Relaxed point defects in ZnGa2Se4 (I-4)

Each is one defect in a periodic cell, named by the atoms that it adds and removes. Nearby atoms may have rearranged, and its site needn't be the most stable one. Unless it was free, the lattice is the bulk crystal's, which may come from another functional.

One Se vacancy (Ga16Se31Zn8, charge +1, atomic moments summing to 0.5 μB), relaxed in r2SCAN:
55
Lattice="-11.1395 0 0 0 -11.1395 0 -5.5697 -5.5697 10.9252" pbc="T T T"
Ga -2.791 -8.423 0.039
Zn -11.097 -5.59 0.027
Zn -5.604 -5.537 0.011
Ga -2.824 -2.77 0.027
Se -9.67 -9.802 1.447
Se -7.048 -6.934 1.433
Se -1.493 -6.929 1.431
Se -9.654 -4.217 1.439
Se -7.052 -1.353 1.433
Se -1.474 -1.35 1.433
Se -4.115 -9.848 1.457
Se -4.105 -4.234 1.459
Ga -11.18 -8.393 2.703
Ga -5.57 -8.368 2.697
Ga -11.141 -2.78 2.729
Ga -5.589 -2.781 2.724
Se -9.735 -12.437 4.011
Se -4.171 -12.441 4.021
Se -12.576 -9.831 4.031
Se -7.045 -9.817 4.011
Se -4.155 -6.893 3.998
Se -9.803 -6.833 3.969
Se -6.999 -4.257 4.029
Se -12.599 -4.236 4.004
Zn -8.097 -7.98 5.152
Zn -2.794 -8.352 5.436
Zn -8.436 -2.807 5.407
Zn -13.921 -13.893 5.458
Ga -5.549 -11.081 5.465
Ga -11.197 -5.535 5.477
Ga -5.534 -5.545 5.461
Ga -11.077 -11.049 5.554
Se -6.906 -12.58 6.84
Se -12.45 -12.576 6.915
Se -4.256 -9.683 6.924
Se -12.456 -7.022 6.896
Se -6.86 -6.999 6.93
Se -9.849 -4.129 6.912
Se -4.24 -4.125 6.908
Ga -13.923 -11.158 8.176
Ga -13.919 -5.579 8.179
Ga -8.388 -5.57 8.186
Ga -8.052 -11.429 8.528
Se -12.478 -9.67 9.434
Se -9.803 -7.089 9.434
Se -12.504 -15.251 9.481
Se -6.943 -15.254 9.473
Se -15.367 -12.611 9.469
Se -9.812 -12.634 9.502
Se -6.903 -9.633 9.487
Se -15.35 -7.037 9.473
Ga -13.941 -13.936 10.915
Ga -13.912 -8.363 10.902
Zn -16.704 -5.579 10.917
Zn -11.156 -5.608 10.892
